Relaxed structures from a DFT study of Cd on Pt's site at the coherent twin boundary on (111) in Pt (Fm-3m)

They can include metastable forms and reference structures, such as a clean host or a free molecule. Learned potentials proposed many of the starting structures, and made any amorphous part.

A guest at one site (CdPt191), relaxed in r2SCAN:
192
Lattice="8.3613 -4.8274 0 0 9.6548 0 0 0 36.4897" pbc="T T T"
Pt 5.573 -3.218 2.238
Pt 4.178 -0.802 2.242
Pt 6.967 -0.808 2.242
Pt 2.788 1.61 2.238
Pt 5.578 1.61 2.242
Pt 1.394 4.019 2.242
Pt 4.184 4.025 2.242
Pt 0 6.436 2.238
Pt 2.783 6.438 2.242
Pt 1.4 -0.809 2.253
Pt 0 1.617 2.253
Pt 6.961 4.019 2.253
Pt 6.968 -4.023 4.514
Pt 2.803 -1.619 4.534
Pt 5.58 -1.61 4.517
Pt 1.393 0.804 4.514
Pt 4.177 0.8 4.517
Pt 6.966 0.81 4.517
Pt 0 3.237 4.534
Pt 2.781 3.217 4.517
Pt 5.558 3.209 4.534
Pt 1.396 5.638 4.517
Pt 4.184 5.627 4.517
Pt 0 8.046 4.514
Pt 4.189 -2.418 6.795
Pt 6.971 -2.414 6.79
Pt 0 0 6.785
Pt 2.786 -0.002 6.79
Pt 5.574 0 6.789
Pt 1.391 2.414 6.79
Pt 4.173 2.409 6.795
Pt 6.966 2.416 6.79
Pt 0 4.837 6.795
Pt 2.787 4.827 6.789
Pt 5.576 4.825 6.79
Pt 1.395 7.244 6.79
Pt 5.572 -3.217 9.089
Pt 1.393 -0.804 9.09
Pt 4.18 -0.804 9.091
Pt 6.967 -0.805 9.091
Pt 0 1.609 9.09
Pt 2.789 1.61 9.089
Pt 5.575 1.609 9.091
Pt 1.394 4.022 9.091
Pt 4.181 4.024 9.091
Pt 6.968 4.023 9.09
Pt 0 6.434 9.089
Pt 2.786 6.436 9.091
Pt 4.18 -2.413 11.391
Pt 6.967 -2.415 11.389
Pt 0 0 11.389
Pt 2.787 0.001 11.389
Pt 5.574 0 11.391
Pt 1.394 2.413 11.389
Pt 4.182 2.414 11.391
Pt 6.969 2.414 11.389
Pt 0 4.826 11.391
Pt 2.787 4.827 11.391
Pt 5.575 4.828 11.389
Pt 1.393 7.241 11.389
Pt 6.968 -4.023 13.659
Pt 2.787 -1.609 13.66
Pt 5.575 -1.609 13.66
Pt 1.393 0.804 13.659
Pt 4.18 0.804 13.66
Pt 6.968 0.805 13.66
Pt 0 3.218 13.66
Pt 2.787 3.218 13.66
Pt 5.574 3.218 13.66
Pt 1.394 5.632 13.66
Pt 4.181 5.632 13.66
Pt 0 8.046 13.659
Pt 5.574 -3.218 15.933
Pt 1.394 -0.805 15.932
Pt 4.181 -0.805 15.933
Pt 6.968 -0.805 15.933
Pt 0 1.609 15.932
Pt 2.787 1.609 15.933
Pt 5.574 1.609 15.933
Pt 1.394 4.023 15.933
Pt 4.181 4.023 15.933
Pt 6.968 4.023 15.932
Pt 0 6.436 15.933
Pt 2.787 6.437 15.933
Pt 4.181 -2.414 18.208
Pt 6.968 -2.414 18.208
Pt 0 0 18.208
Pt 2.787 0 18.208
Pt 5.574 0 18.208
Pt 1.393 2.414 18.208
Pt 4.181 2.414 18.208
Pt 6.968 2.414 18.208
Pt 0 4.827 18.208
Pt 2.787 4.827 18.208
Pt 5.574 4.827 18.208
Pt 1.393 7.241 18.208
Pt 6.968 -4.023 20.483
Pt 2.787 -1.609 20.483
Pt 5.574 -1.609 20.482
Pt 1.394 0.805 20.483
Pt 4.181 0.805 20.482
Pt 6.968 0.805 20.482
Pt 0 3.218 20.483
Pt 2.787 3.218 20.482
Pt 5.574 3.218 20.483
Pt 1.394 5.632 20.482
Pt 4.181 5.632 20.482
Pt 0 8.046 20.483
Pt 5.574 -3.218 22.756
Pt 1.393 -0.804 22.756
Pt 4.18 -0.804 22.755
Pt 6.968 -0.805 22.755
Pt 0 1.609 22.756
Pt 2.787 1.609 22.756
Pt 5.575 1.609 22.755
Pt 1.394 4.022 22.755
Pt 4.181 4.023 22.755
Pt 6.968 4.023 22.756
Pt 0 6.437 22.756
Pt 2.787 6.437 22.755
Pt 4.182 -2.414 25.024
Pt 6.969 -2.414 25.026
Pt 0 0 25.026
Pt 2.787 -0.001 25.026
Pt 5.574 0 25.024
Pt 1.393 2.414 25.026
Pt 4.18 2.413 25.024
Pt 6.967 2.415 25.026
Pt 0 4.828 25.024
Pt 2.787 4.827 25.024
Pt 5.575 4.827 25.026
Pt 1.394 7.242 25.026
Pt 6.968 -4.023 27.326
Pt 2.789 -1.61 27.326
Pt 5.575 -1.609 27.324
Pt 1.393 0.804 27.326
Pt 4.18 0.804 27.324
Pt 6.967 0.805 27.324
Pt 0 3.221 27.326
Pt 2.786 3.219 27.324
Pt 5.572 3.217 27.326
Pt 1.394 5.633 27.324
Pt 4.181 5.631 27.324
Pt 0 8.046 27.326
Pt 4.173 -2.409 29.62
Pt 6.966 -2.416 29.625
Pt 0 0 29.63
Pt 2.786 0.002 29.625
Pt 5.574 0 29.626
Pt 1.395 2.411 29.625
Pt 4.189 2.418 29.62
Pt 6.971 2.414 29.625
Pt 0 4.818 29.62
Pt 2.787 4.827 29.626
Pt 5.576 4.83 29.625
Pt 1.391 7.241 29.625
Pt 5.558 -3.209 31.881
Pt 1.393 -0.804 31.902
Pt 4.177 -0.8 31.898
Pt 6.966 -0.81 31.898
Pt 0 1.609 31.902
Pt 2.803 1.619 31.881
Pt 5.58 1.61 31.898
Pt 1.396 4.017 31.898
Pt 4.184 4.028 31.898
Pt 6.968 4.023 31.902
Pt 0 6.418 31.881
Pt 2.781 6.437 31.898
Pt 6.961 -4.019 34.163
Pt 2.788 -1.61 34.178
Pt 5.578 -1.61 34.174
Pt 1.4 0.809 34.163
Pt 4.178 0.802 34.174
Pt 6.967 0.808 34.174
Pt 0 3.219 34.178
Pt 2.783 3.217 34.174
Pt 5.573 3.218 34.178
Pt 1.394 5.636 34.174
Pt 4.184 5.629 34.174
Pt 0 8.038 34.163
Pt 4.181 -2.414 36.453
Pt 6.963 -2.405 36.453
Cd 0 0 36.453
Pt 2.797 0 36.453
Pt 5.574 0 36.453
Pt 1.399 2.423 36.453
Pt 4.181 2.414 36.453
Pt 6.963 2.405 36.453
Pt 0 4.827 36.453
Pt 2.787 4.827 36.453
Pt 5.564 4.827 36.453
Pt 1.399 7.232 36.453
